Relaxed structures from a DFT study of these cases:
- an O vacancy near the interface of amorphous Al2O3 on amorphous InGaZnO4
- an O vacancy with added F near the interface of amorphous Al2O3 on amorphous InGaZnO4

They can include metastable forms and reference structures, such as a clean host or a free molecule. Learned potentials proposed many of the starting structures, and made any amorphous part.

A periodic cell (Al52FGa20In20O157Zn20, charge +1), relaxed in r2SCAN:
270
Lattice="11 0 0 0 11 0 0 0 25.6374" pbc="T T T"
Ga 8.393 3.805 0.145
O 0.229 9.917 0.22
Al 5.938 10.083 0.297
O 7.705 10.245 0.306
In 2.61 3.931 0.464
Zn 3.441 0.478 0.678
In 9.267 9.007 0.916
In 3.565 7.539 1.026
F 5.645 8.479 0.974
In 10.995 6.117 1.098
O 1.405 7.666 1.068
O 5.79 3.032 1.18
Ga 5.697 4.933 1.157
O 9.115 5.188 1.179
O 3.948 5.448 1.158
Zn 8.181 0.866 1.257
O 9.075 2.569 1.505
O 3.116 2.177 1.645
Zn 0 2.87 1.621
O 3.206 9.738 1.598
O 0.392 0.952 1.753
Zn 1.354 9.55 1.811
O 5.457 10.976 1.95
O 1.008 4.409 2.124
Ga 5.654 1.737 2.431
O 9.656 7.5 2.485
O 8.995 10.42 2.607
O 6.412 5.488 2.808
Zn 8.515 5.752 2.968
O 4.339 7.579 3.049
Ga 10.539 0.228 3.21
O 7.316 1.501 3.212
Ga 2.855 1.917 3.438
In 4.297 9.755 3.42
Zn 8.765 2.722 3.511
O 1.115 6.636 3.648
O 0.501 9.633 3.561
O 4.695 2.455 3.857
Ga 1.382 4.784 3.915
Ga 10.77 7.884 3.921
Zn 5.083 4.539 4.008
O 2.956 0.256 4.152
O 9.306 4.362 4.233
O 1.644 2.908 4.341
Zn 2.934 7.003 4.256
In 6.082 7.25 4.274
O 6.125 9.323 4.349
In 7.628 10.72 4.324
O 10.066 1.39 4.544
O 3.27 5.048 4.501
O 7.974 6.786 4.974
O 3.084 8.709 5.128
Zn 1.713 10.043 5.062
O 6.322 3.954 5.397
Ga 5.609 2.26 5.569
Zn 0.052 2.854 5.608
O 10.689 7.989 5.719
O 0.835 4.822 5.808
O 8.888 10.042 5.806
O 6.683 0.856 5.904
In 8.29 4.875 5.964
O 5.116 6.696 6.1
In 2.74 3.953 6.333
O 4.053 2.213 6.557
Zn 0.336 6.439 6.706
In 8.764 8.126 6.696
O 0.959 10.637 6.751
In 9.915 0.466 6.912
In 3.991 8.211 6.948
Zn 2.688 0.825 7.102
O 9.664 2.598 7.072
O 1.426 2.468 7.153
O 4.227 10.32 7.319
O 9.448 6.152 7.366
Zn 5.639 5.384 7.469
O 1.829 7.548 7.582
In 6.422 10.765 7.693
O 7.373 4.429 7.8
O 7.008 8.707 7.769
O 3.979 4.431 7.939
Ga 0.886 9.143 7.88
O 8.394 0.37 8.404
In 8.019 2.55 8.546
Ga 4.346 2.669 8.533
O 10.164 8.842 8.465
O 6.012 1.844 8.578
In 0.213 3.056 8.776
Zn 8.522 5.511 9.028
O 3.298 1.113 9.071
O 4.219 8.249 9.063
O 10.899 0.992 9.242
Ga 3.886 10.147 9.222
O 5.923 6.062 9.338
O 1.971 9.688 9.337
Zn 2.279 7.495 9.566
O 9.428 3.822 9.653
In 6.328 8.123 9.677
O 5.687 10.363 9.84
Zn 1.594 0.489 9.984
O 1.642 3.904 10.004
Ga 9.998 7.921 10.099
O 8.322 7.073 10.214
In 9.357 0.192 10.412
O 4.496 3.382 10.362
Ga 4.716 5.242 10.434
O 0.488 6.915 10.383
Zn 6.002 1.287 10.524
O 7.911 1.725 10.643
O 3.206 6.352 10.799
Ga 2.831 3.004 11.175
O 9.749 9.355 11.283
O 2.098 1.387 11.579
In 1.182 5.329 11.629
In 9.133 3.019 11.729
O 3.426 9.34 11.785
Zn 7.526 6.378 12.001
Ga 4.237 7.488 11.987
O 5.932 8.438 11.986
O 5.427 5.897 12.082
O 5.198 1.206 12.246
O 10.967 3.642 12.308
O 10.083 0.991 12.368
Zn 5.035 10.304 12.37
O 8.129 4.658 12.466
O 2.806 4.182 12.564
Ga 0.858 1.254 12.907
Ga 9.815 8.974 13.113
O 8.326 7.801 13.255
Ga 2.296 9.121 13.264
O 0.549 8.294 13.401
Zn 4.334 4.843 13.472
O 3.241 7.369 13.498
O 0.517 5.634 13.634
Ga 5.98 2.007 13.665
O 7.852 2.198 13.726
Ga 6.708 8.462 13.817
O 1.52 10.77 13.799
O 5.891 3.806 14.011
Al 0.032 4.005 14.112
Al 7.729 4.111 14.095
O 6.279 10.223 14.066
O 0.7 2.335 14.36
Al 0.634 7.011 14.642
O 9.538 10.023 14.6
In 9.341 1.132 14.825
O 9.392 3.827 14.894
O 7.446 5.638 15.054
O 3.12 9.282 15.057
O 5.724 7.651 15.244
O 4.13 5.726 15.33
Al 3.635 7.551 15.314
O 5.346 1.476 15.363
Al 1.937 10.491 15.541
O 10.213 7.295 15.632
O 3.064 3.411 15.748
O 1.976 6.8 15.717
Al 6.201 10.959 15.677
Al 5.818 5.766 15.859
O 0.689 4.271 15.968
Al 1.384 2.527 16.062
Al 2.458 5.072 16.051
Al 8.647 6.542 16.052
Al 9.847 9.039 16.117
O 7.836 0.367 16.236
O 2.243 1.017 16.269
O 8.176 8.303 16.335
O 0.512 9.717 16.326
Al 4.606 2.804 16.369
O 10.499 1.91 16.558
Al 9.759 3.604 16.714
O 5.736 4.159 16.774
O 5.548 9.792 16.808
Al 6.525 8.266 16.961
O 8.916 5.197 17.209
O 8.043 2.867 17.296
O 3.961 7.705 17.289
O 6.644 6.441 17.399
Al 7.251 4.396 17.666
O 2.772 10.222 17.722
Al 7.889 1.197 17.799
O 2.523 5.24 17.824
O 4.303 1.989 17.893
Al 4.211 9.347 17.864
O 1.551 2.625 18.019
Al 1.033 9.635 18.035
Al 2.65 1.092 18.111
Al 2.746 6.902 18.337
O 10.182 9.137 18.446
O 10.331 3.567 18.504
O 1.388 7.991 18.516
Al 10.878 1.824 18.611
O 6.478 0.584 18.674
Al 1.185 4.334 18.66
O 6.755 8.552 18.737
O 0.875 0.248 18.794
O 9.309 0.846 18.777
O 0.148 5.782 18.902
Al 9.473 5.102 19.236
Al 7.225 6.843 19.183
Al 10.729 7.486 19.244
O 8.971 6.899 19.321
O 7.468 4.832 19.372
Al 5.107 1.582 19.455
Al 9.474 10.302 19.618
O 4.575 9.401 19.656
Al 6.397 10.019 19.833
O 3.371 0.944 19.861
O 3.475 6.784 19.958
O 1.951 4.268 20.332
O 0.473 1.961 20.409
O 5.968 2.913 20.432
O 5.973 6.48 20.409
O 8.017 10.155 20.525
Al 0.962 0.232 20.679
Al 4.848 7.833 20.784
O 2.07 9.787 20.812
O 5.627 0.433 20.921
Al 6.174 4.736 20.878
Al 3.72 10.515 20.908
O 9.76 4.76 20.956
O 0.16 7.54 20.962
O 10.46 10.372 21.03
Al 2.978 5.519 21.091
Al 1.315 3.038 21.455
O 6.187 8.868 21.524
Al 6.663 1.784 21.692
O 4.41 4.641 21.726
Al 0.079 5.847 21.785
Al 1.712 8.202 21.778
O 3.659 8.283 22.068
O 8.258 2.455 22.227
O 1.841 6.328 22.152
Al 7.635 9.607 22.183
O 7.14 4.948 22.439
O 0.97 0.512 22.491
O 2.689 2.497 22.512
Al 8.869 4.335 22.459
O 0.494 4.037 22.604
O 3.804 -0.001 22.664
Al 10.626 10.241 22.826
Al 4.167 3.354 22.919
O 7.196 0.224 22.986
O 9.836 6.033 23.035
O 9.127 9.109 22.982
O 5.547 2.189 23.081
Al 2.428 0.882 23.277
O 0.816 8.904 23.255
Al 5.375 0.124 23.48
Al 8.498 1.451 23.709
Al 4.31 8.154 23.724
Al 9.261 7.486 23.77
Al 6.602 5.978 23.898
O 5.007 6.593 23.927
O 9.977 0.538 24.14
O 9.375 3.752 24.18
Al 0.149 3.942 24.29
O 7.675 7.238 24.312
O 5.394 9.501 24.264
O 4.147 3.43 24.688
O 2.896 8.239 24.785
O 2.113 0.54 24.935
Al 5.728 2.513 25.04
Al 1.074 8.444 24.98
O 7.53 2.114 25.062
O 5.2 0.753 25.191
O 1.093 5.13 25.177
O 10.305 7.667 25.215
O 0.568 2.57 25.334
O 6.729 4.724 25.251
Al 0.401 0.736 25.467

A periodic cell (Al52FGa20In20O157Zn20, charge +1), relaxed in r2SCAN:
270
Lattice="11 0 0 0 11 0 0 0 25.6374" pbc="T T T"
O 7.629 9.514 0.187
O 0.267 9.93 0.238
Ga 8.359 3.726 0.321
In 2.561 3.936 0.483
Zn 6.926 0.24 0.666
Zn 3.564 0.519 0.683
F 5.85 7.439 0.771
O 9.004 5.295 1.123
In 3.471 7.526 1.124
O 1.346 7.737 1.14
In 9.429 9.08 1.095
O 5.791 3.104 1.183
Ga 5.675 5.017 1.152
O 3.897 5.451 1.169
In 10.955 6.128 1.155
O 3.08 2.199 1.629
O 9.095 2.62 1.62
O 3.343 9.767 1.576
Zn 0 2.87 1.677
O 0.416 0.942 1.767
Zn 1.463 9.719 1.841
O 0.976 4.455 2.153
O 5.747 0.223 2.262
O 9.678 7.506 2.542
Ga 5.798 2.01 2.611
O 8.833 10.536 2.554
O 6.392 5.498 2.827
Zn 8.487 5.782 2.992
O 4.358 7.66 3.053
Ga 10.404 0.279 3.157
Ga 2.856 1.996 3.429
Zn 8.859 2.799 3.538
O 0.441 9.699 3.513
In 4.336 9.857 3.456
O 1.139 6.691 3.676
O 7.18 1.963 3.816
O 4.615 2.634 3.906
Ga 1.364 4.842 3.96
Ga 10.804 7.933 3.958
O 2.93 0.311 4.094
Zn 5.046 4.65 4.061
O 1.628 2.966 4.336
O 9.358 4.483 4.259
Zn 2.953 7.078 4.309
In 6.081 7.308 4.313
In 7.503 10.872 4.278
O 6.101 9.368 4.418
O 3.238 5.137 4.545
O 10.092 1.419 4.554
O 7.966 6.838 4.991
Zn 1.668 10.137 5.032
O 3.056 8.806 5.12
Ga 5.708 2.346 5.549
O 6.225 4.139 5.543
Zn 0.1 2.883 5.642
O 10.703 8.055 5.748
O 8.839 10.067 5.678
O 0.85 4.862 5.862
O 6.626 0.857 6.015
In 8.312 4.932 5.985
O 5.073 6.764 6.104
In 2.774 3.996 6.365
O 4.111 2.274 6.572
Zn 0.328 6.484 6.735
In 8.747 8.194 6.675
O 0.919 10.695 6.735
In 9.849 0.493 6.774
In 3.947 8.265 6.958
Zn 2.727 0.87 7.111
O 9.696 2.614 7.066
O 1.469 2.491 7.162
O 4.184 10.356 7.345
Zn 5.653 5.359 7.399
O 9.442 6.22 7.378
O 1.821 7.607 7.583
O 7.422 4.431 7.818
O 7.015 8.75 7.789
In 6.404 10.791 7.761
Ga 0.862 9.204 7.864
O 3.983 4.475 8
O 8.433 0.388 8.379
In 8.049 2.553 8.549
Ga 4.367 2.689 8.539
O 10.149 8.879 8.462
O 6.034 1.874 8.633
In 0.234 3.057 8.782
Zn 8.538 5.522 9.034
O 3.306 1.143 9.101
O 4.21 8.281 9.078
Ga 3.87 10.173 9.248
O 10.921 1.046 9.345
O 5.916 6.076 9.286
O 1.95 9.712 9.339
Zn 2.251 7.543 9.571
O 9.45 3.834 9.655
In 6.316 8.119 9.666
O 5.672 10.387 9.877
Zn 1.611 0.504 10.021
O 1.663 3.903 10.009
Ga 9.984 7.926 10.07
O 8.312 7.078 10.215
In 9.363 0.19 10.401
O 4.507 3.392 10.379
Ga 4.686 5.259 10.356
O 0.47 6.92 10.372
Zn 5.999 1.344 10.556
O 7.928 1.714 10.652
O 3.183 6.366 10.777
Ga 2.845 3.001 11.186
O 9.743 9.355 11.268
O 2.126 1.383 11.623
In 1.187 5.329 11.609
In 9.144 3.024 11.713
O 3.403 9.344 11.787
O 5.412 5.903 12.03
Zn 7.497 6.356 11.974
Ga 4.217 7.489 11.967
O 5.91 8.443 11.978
O 5.176 1.215 12.261
O 10.971 3.642 12.293
Zn 5.035 10.308 12.33
O 10.067 0.996 12.445
O 8.112 4.643 12.454
O 2.799 4.19 12.566
Ga 0.863 1.249 12.925
Ga 9.799 8.938 13.077
O 8.303 7.776 13.24
Ga 2.284 9.122 13.27
Zn 4.337 4.859 13.431
O 0.539 8.281 13.392
O 3.236 7.365 13.492
O 0.54 5.618 13.629
Ga 5.947 2.015 13.682
O 7.814 2.197 13.739
Ga 6.686 8.451 13.793
O 1.49 10.754 13.825
O 5.871 3.818 14.017
Al 0.038 3.996 14.092
Al 7.722 4.092 14.081
O 6.259 10.208 14.062
O 0.753 2.362 14.35
Al 0.632 6.996 14.629
O 9.507 9.995 14.552
In 9.322 1.109 14.772
O 9.397 3.821 14.866
O 7.437 5.607 15.059
O 3.083 9.257 15.077
O 5.714 7.627 15.233
O 4.108 5.707 15.324
Al 3.618 7.529 15.307
O 5.33 1.463 15.378
O 10.194 7.275 15.596
Al 1.9 10.466 15.565
O 1.957 6.784 15.728
Al 6.189 10.942 15.671
O 3.043 3.39 15.771
Al 5.798 5.73 15.84
O 0.663 4.257 15.992
Al 2.438 5.05 16.049
Al 8.639 6.519 16.04
Al 9.812 9.018 16.035
Al 1.369 2.509 16.063
O 7.835 0.334 16.216
O 2.218 0.994 16.286
O 8.168 8.279 16.337
O 0.454 9.699 16.347
Al 4.582 2.78 16.383
O 10.49 1.887 16.525
Al 9.77 3.587 16.683
O 5.713 4.133 16.778
O 5.524 9.771 16.8
Al 6.502 8.24 16.938
O 8.918 5.181 17.204
O 8.043 2.848 17.254
O 3.939 7.683 17.279
O 6.63 6.414 17.386
Al 7.247 4.369 17.632
O 2.726 10.193 17.729
Al 7.888 1.182 17.769
O 2.496 5.215 17.826
Al 4.175 9.327 17.842
O 4.273 1.963 17.906
O 1.526 2.598 18.037
Al 2.621 1.068 18.124
Al 0.981 9.608 18.057
Al 2.712 6.883 18.313
O 10.316 3.547 18.497
O 1.362 7.97 18.546
O 10.178 9.12 18.543
O 6.467 0.573 18.637
Al 10.866 1.808 18.623
Al 1.158 4.313 18.659
O 6.732 8.526 18.719
O 0.847 0.221 18.827
O 9.298 0.847 18.771
O 0.13 5.766 18.927
Al 9.453 5.077 19.211
Al 7.2 6.816 19.16
O 7.452 4.779 19.347
O 8.94 6.864 19.328
Al 10.692 7.469 19.271
Al 5.099 1.562 19.452
O 4.544 9.374 19.638
Al 9.478 10.325 19.644
Al 6.371 10.009 19.774
O 3.32 0.938 19.881
O 3.454 6.75 19.924
O 1.91 4.24 20.347
O 0.444 1.937 20.436
O 5.953 6.429 20.383
O 5.956 2.853 20.459
O 7.984 10.192 20.491
Al 0.967 0.216 20.709
Al 4.83 7.798 20.732
Al 6.154 4.668 20.812
O 5.559 0.396 20.868
O 9.745 4.735 20.943
O 2.079 9.773 20.866
Al 3.75 10.53 20.919
O 0.092 7.512 21.006
Al 2.946 5.503 21.062
O 10.437 10.386 21.082
Al 1.301 3.004 21.477
O 6.178 8.819 21.482
O 4.384 4.652 21.709
Al 6.594 1.693 21.794
Al 0.037 5.804 21.796
Al 1.655 8.182 21.776
O 3.611 8.165 22.038
O 1.797 6.283 22.149
Al 7.598 9.638 22.113
O 8.255 2.37 22.242
Al 8.872 4.212 22.4
O 7.171 4.875 22.357
O 0.997 0.492 22.528
O 2.695 2.472 22.514
O 0.413 3.97 22.628
O 3.856 10.933 22.738
Al 4.142 3.386 22.928
Al 10.606 10.261 22.868
O 7.006 0.129 22.993
O 9.05 9.084 22.985
O 5.603 2.395 23.121
O 9.786 5.947 23.095
Al 2.466 0.86 23.31
O 0.761 8.873 23.281
Al 4.137 7.927 23.674
Al 5.351 10.851 23.69
Al 6.6 5.752 23.793
Al 9.303 7.478 23.761
Al 8.683 1.71 23.852
O 5.082 6.513 23.902
O 9.994 0.543 24.178
O 9.309 3.543 24.214
O 7.617 7.159 24.24
O 5.359 9.161 24.247
Al 0.102 3.933 24.326
O 4.081 3.475 24.699
O 2.821 8.078 24.801
O 2.147 0.541 24.973
Al 5.697 2.573 25.011
Al 1.025 8.419 25.021
Al 6.611 8.3 25.117
O 5.183 0.789 25.194
O 7.495 1.952 25.176
O 6.722 4.625 25.201
O 1.01 5.153 25.196
O 10.268 7.673 25.235
O 0.578 2.583 25.361
Al 0.436 0.754 25.509

A periodic cell (Al52FGa20In20O157Zn20, charge +1), relaxed in HSE06:
270
Lattice="11 0 0 0 11 0 0 0 25.6374" pbc="T T T"
O 7.63 9.507 0.179
O 0.248 9.917 0.22
Ga 8.36 3.726 0.281
In 2.578 3.94 0.475
Zn 6.86 0.217 0.599
Zn 3.601 0.513 0.684
F 5.842 7.472 0.745
Ga 5.672 5.016 1.141
O 9.022 5.298 1.056
O 3.899 5.466 1.149
In 10.964 6.114 1.123
In 3.469 7.536 1.117
O 1.345 7.718 1.117
In 9.417 9.067 1.095
O 5.798 3.11 1.168
O 3.064 2.214 1.615
O 9.082 2.649 1.597
Zn 10.994 2.856 1.64
O 3.326 9.737 1.564
O 0.412 0.924 1.728
Zn 1.451 9.721 1.814
O 5.584 0.265 2.109
O 0.955 4.449 2.16
O 9.693 7.486 2.523
Ga 5.795 1.995 2.586
O 8.856 10.472 2.615
O 6.386 5.523 2.809
Zn 8.47 5.76 2.905
O 4.383 7.681 3.049
Ga 10.419 0.279 3.131
Ga 2.881 1.989 3.414
In 4.367 9.877 3.41
Zn 8.827 2.791 3.517
O 0.458 9.694 3.505
O 1.167 6.687 3.681
O 7.163 1.879 3.792
O 4.634 2.631 3.89
Ga 10.824 7.921 3.931
Ga 1.376 4.832 3.955
O 2.951 0.299 4.064
Zn 5.058 4.657 4.063
O 9.242 4.508 4.229
Zn 2.978 7.082 4.303
In 6.092 7.374 4.313
O 6.167 9.436 4.324
O 10.088 1.477 4.449
O 1.68 2.957 4.353
In 7.63 10.887 4.41
O 3.244 5.136 4.55
O 7.94 6.917 5.045
Zn 1.695 10.115 5.008
O 3.1 8.804 5.133
Ga 5.714 2.326 5.536
O 6.223 4.119 5.534
Zn 0.099 2.772 5.631
O 10.706 8.035 5.721
O 0.825 4.814 5.832
O 8.922 10.13 5.843
In 8.26 4.999 5.951
O 6.664 0.879 6.074
O 5.106 6.783 6.096
In 2.757 3.94 6.319
O 4.119 2.238 6.555
Zn 0.329 6.454 6.685
In 8.772 8.198 6.688
O 0.995 10.649 6.755
In 3.969 8.255 6.96
In 9.947 0.391 7.11
Zn 2.758 0.841 7.109
O 9.729 2.497 7.129
O 1.469 2.463 7.165
Zn 5.634 5.342 7.4
O 9.446 6.23 7.36
O 4.236 10.334 7.359
O 1.851 7.558 7.579
O 7.444 4.433 7.791
O 7.047 8.764 7.818
In 6.418 10.795 7.803
O 3.962 4.441 7.939
Ga 0.928 9.149 7.859
O 8.388 0.37 8.532
In 8.043 2.559 8.547
Ga 4.361 2.684 8.522
O 10.202 8.893 8.456
O 6.036 1.894 8.656
In 0.235 3.029 8.775
Zn 8.568 5.524 9.008
O 3.309 1.131 9.092
O 4.236 8.267 9.071
Ga 3.893 10.158 9.244
O 10.9 0.978 9.304
O 5.908 6.053 9.298
O 1.991 9.687 9.341
O 9.457 3.825 9.639
Zn 2.268 7.518 9.574
In 6.32 8.093 9.652
O 5.661 10.391 9.91
Zn 1.615 0.479 10.002
O 1.619 3.901 10.013
Ga 9.994 7.957 10.076
O 8.33 7.084 10.205
O 4.471 3.401 10.359
Ga 4.695 5.256 10.399
O 0.471 6.938 10.395
In 9.351 0.241 10.513
Zn 6.005 1.367 10.572
O 7.93 1.774 10.703
O 3.195 6.371 10.796
Ga 2.816 3.007 11.169
O 9.745 9.371 11.29
O 2.078 1.396 11.599
In 1.187 5.343 11.62
In 9.142 3.096 11.71
O 3.41 9.334 11.828
Zn 7.502 6.38 11.982
Ga 4.219 7.491 11.995
O 5.917 8.426 11.989
O 5.408 5.902 12.052
O 5.198 1.22 12.283
O 10.945 3.701 12.302
Zn 5.049 10.309 12.321
O 10.082 1.028 12.47
O 2.803 4.2 12.539
O 8.087 4.661 12.477
Ga 0.88 1.244 12.958
Ga 9.803 8.929 13.096
O 8.299 7.791 13.252
Ga 2.293 9.118 13.304
O 0.541 8.287 13.422
Zn 4.327 4.851 13.45
O 3.241 7.363 13.521
Ga 5.953 2.02 13.707
O 0.588 5.627 13.651
O 7.815 2.209 13.784
Ga 6.681 8.456 13.809
O 1.505 10.756 13.853
O 5.869 3.82 14.04
Al 0.046 4.016 14.1
Al 7.722 4.099 14.104
O 6.26 10.209 14.079
O 0.807 2.409 14.334
O 9.509 10.002 14.561
Al 0.641 7 14.655
In 9.296 1.105 14.795
O 9.408 3.857 14.869
O 7.435 5.607 15.082
O 3.079 9.25 15.1
O 5.72 7.626 15.246
O 4.108 5.707 15.344
Al 3.618 7.524 15.329
O 5.329 1.464 15.394
O 10.187 7.274 15.599
Al 1.905 10.46 15.599
Al 6.183 10.942 15.685
O 3.048 3.396 15.787
O 1.959 6.785 15.76
Al 5.798 5.727 15.855
O 0.666 4.263 16.014
Al 9.812 9.014 16.035
Al 1.37 2.518 16.061
Al 2.439 5.051 16.068
Al 8.632 6.521 16.06
O 7.826 0.336 16.229
O 2.21 1.001 16.293
Al 4.584 2.785 16.397
O 8.171 8.282 16.351
O 0.447 9.694 16.359
O 10.482 1.893 16.484
Al 9.779 3.593 16.68
O 5.716 4.135 16.795
O 5.522 9.769 16.808
Al 6.5 8.238 16.946
O 8.924 5.181 17.215
O 8.05 2.853 17.255
O 3.942 7.683 17.286
O 6.64 6.414 17.391
Al 7.256 4.373 17.635
O 2.717 10.191 17.713
Al 7.889 1.19 17.775
O 2.496 5.215 17.84
Al 4.168 9.328 17.84
O 4.267 1.963 17.912
O 1.517 2.596 18.038
Al 2.616 1.071 18.124
Al 0.974 9.605 18.068
Al 2.709 6.885 18.312
O 10.319 3.546 18.494
O 6.468 0.58 18.638
Al 10.874 1.814 18.64
O 1.361 7.968 18.553
O 10.185 9.119 18.555
Al 1.153 4.314 18.657
O 6.718 8.518 18.724
O 0.847 0.222 18.83
O 9.308 0.853 18.761
O 0.128 5.766 18.932
Al 9.453 5.081 19.209
Al 7.201 6.813 19.164
O 7.45 4.785 19.348
O 8.941 6.864 19.326
Al 10.691 7.468 19.277
Al 5.096 1.559 19.45
O 4.537 9.381 19.631
Al 9.487 10.334 19.639
Al 6.367 10.01 19.774
O 3.317 0.931 19.872
O 3.462 6.754 19.917
O 1.914 4.242 20.341
O 0.455 1.938 20.439
O 5.951 2.861 20.444
O 5.957 6.433 20.388
O 7.989 10.193 20.47
Al 0.969 0.216 20.713
Al 4.834 7.804 20.722
Al 6.151 4.672 20.811
O 5.561 0.405 20.863
O 9.746 4.733 20.938
O 2.071 9.768 20.857
Al 3.739 10.524 20.907
Al 2.948 5.508 21.05
O 0.088 7.51 21.007
O 10.433 10.399 21.082
Al 1.312 3.009 21.472
O 6.179 8.84 21.46
O 4.381 4.657 21.703
Al 6.597 1.71 21.773
Al 0.04 5.799 21.787
Al 1.651 8.18 21.769
O 3.614 8.171 22.026
O 1.799 6.289 22.131
Al 7.607 9.648 22.093
O 8.253 2.381 22.219
Al 8.87 4.22 22.392
O 7.17 4.88 22.351
O 1.002 0.485 22.526
O 2.695 2.47 22.514
O 0.428 3.982 22.615
O 3.847 10.933 22.71
Al 4.142 3.388 22.915
Al 10.606 10.258 22.863
O 7.022 0.143 22.966
O 9.049 9.083 22.967
O 5.604 2.408 23.095
O 9.787 5.947 23.082
Al 2.468 0.856 23.308
O 0.757 8.867 23.272
Al 5.356 10.868 23.631
Al 9.311 7.481 23.746
Al 4.139 7.95 23.663
Al 8.676 1.705 23.822
Al 6.604 5.764 23.784
O 5.102 6.551 23.894
O 9.987 0.538 24.151
O 9.314 3.54 24.183
O 7.626 7.165 24.222
O 5.37 9.184 24.214
Al 0.108 3.916 24.308
O 4.089 3.49 24.682
O 2.825 8.082 24.791
O 2.157 0.528 24.969
Al 5.702 2.584 24.985
Al 1.022 8.416 25.011
O 5.174 0.807 25.122
O 7.491 1.962 25.143
Al 6.609 8.305 25.082
O 6.719 4.637 25.189
O 1.022 5.115 25.195
O 10.269 7.671 25.222
O 0.566 2.562 25.331
Al 0.44 0.74 25.483
